Relaxed surfaces of CaNaIr2O6 (Pmmn)

Miller indices refer to the conventional cell with roughly a = 3.1 Å, b = 7.2 Å, c = 10.2 Å. A slab's termination, or an adsorbate's site, needn't be the most stable one. Unless it was free, the lattice is the bulk crystal's, which may come from another functional.

A (001) slab (8 Ca, 16 Ir, 8 Na and 48 O atoms, net moment 18.8 μB), relaxed in r2SCAN:
80
Lattice="6.2371 0 0 0 7.2371 0 0 0 35.036" pbc="T T F"
Na 2.369 1.809 7.907
Na 0.78 5.428 7.901
O 2.314 3.951 8.84
O 2.314 6.904 8.84
O 5.481 4.027 8.899
O 5.481 6.829 8.899
O 0.743 1.809 9.401
O 3.946 1.809 9.417
Ir 3.908 3.625 10.024
Ir 3.908 7.231 10.024
Ir 0.77 0.016 10.065
Ir 0.77 3.602 10.065
O 0.796 5.428 10.832
O 3.881 5.428 10.802
O 5.442 0.345 11.317
O 2.353 0.362 11.306
O 2.353 3.257 11.306
O 5.442 3.274 11.317
Ca 0.784 1.809 12.522
Ca 3.894 1.809 12.505
Ca 5.455 5.428 12.549
Ca 2.342 5.428 12.553
O 0.779 3.982 13.749
O 0.779 6.874 13.749
O 3.899 3.985 13.753
O 3.899 6.871 13.753
O 2.341 1.809 14.226
O 5.456 1.809 14.224
Ir 2.339 3.622 15.016
Ir 5.457 3.622 15.015
Ir 2.339 7.233 15.016
Ir 5.457 7.234 15.015
O 2.338 5.428 15.701
O 5.459 5.428 15.7
O 0.78 0.405 16.17
O 3.898 0.403 16.171
O 0.78 3.214 16.17
O 3.898 3.215 16.171
Na 2.338 1.809 17.544
Na 5.458 1.809 17.543
Na 0.78 5.428 17.493
Na 3.899 5.428 17.492
O 2.339 4.022 18.865
O 5.457 4.023 18.866
O 2.339 6.834 18.865
O 5.457 6.832 18.866
O 0.778 1.809 19.336
O 3.899 1.809 19.335
Ir 0.78 0.003 20.021
Ir 3.898 0.004 20.02
Ir 0.78 3.615 20.021
Ir 3.898 3.615 20.02
O 0.781 5.428 20.812
O 3.896 5.428 20.81
O 2.338 0.366 21.283
O 5.458 0.363 21.287
O 2.338 3.252 21.283
O 5.458 3.255 21.287
Ca 0.782 1.809 22.487
Ca 3.895 1.809 22.483
Ca 2.343 5.428 22.531
Ca 5.453 5.428 22.514
O 0.795 3.963 23.719
O 3.884 3.98 23.73
O 0.795 6.892 23.719
O 3.884 6.875 23.73
O 2.356 1.809 24.234
O 5.441 1.809 24.204
Ir 2.329 0.007 25.012
Ir 2.329 3.612 25.012
Ir 5.467 3.635 24.971
Ir 5.467 7.221 24.971
O 2.291 5.428 25.619
O 5.494 5.428 25.635
O 0.756 0.408 26.137
O 0.756 3.21 26.137
O 3.923 0.333 26.196
O 3.923 3.286 26.196
Na 5.457 1.809 27.135
Na 3.868 5.428 27.129

A (001) slab (4 Ca, 8 Ir, 4 Na and 24 O atoms, net moment 8.5 μB), relaxed in r2SCAN with the first 20 atoms held:
40
Lattice="3.1186 0 0 0 7.2371 0 0 0 33.663" pbc="T T F"
Ca 0.78 1.809 12.506
Ca 2.339 5.428 12.55
O 0.78 3.981 13.752
O 0.78 6.875 13.752
O 2.339 1.809 14.223
Ir 2.339 3.62 15.016
Ir 2.339 7.236 15.016
O 2.339 5.428 15.693
O 0.78 0.404 16.173
O 0.78 3.215 16.173
Na 2.339 1.809 17.546
Na 0.78 5.428 17.49
O 2.339 4.022 18.863
O 2.339 6.834 18.863
O 0.78 1.809 19.343
Ir 0.78 0.001 20.02
Ir 0.78 3.617 20.02
O 0.78 5.428 20.813
O 2.339 0.362 21.284
O 2.339 3.256 21.284
Na 2.339 1.809 7.852
Na 0.78 5.428 7.989
O 2.339 3.956 8.795
O 2.339 6.899 8.795
O 0.78 1.809 9.318
Ir 0.78 0.022 10.059
Ir 0.78 3.597 10.059
O 0.78 5.428 10.814
O 2.339 0.37 11.303
O 2.339 3.248 11.303
Ca 0.78 1.809 22.488
Ca 2.339 5.428 22.539
O 0.78 3.941 23.717
O 0.78 6.914 23.717
O 2.339 1.809 24.231
Ir 2.339 0 25.02
Ir 2.339 3.618 25.02
O 2.339 5.428 25.496
O 0.78 0.445 26.092
O 0.78 3.174 26.092
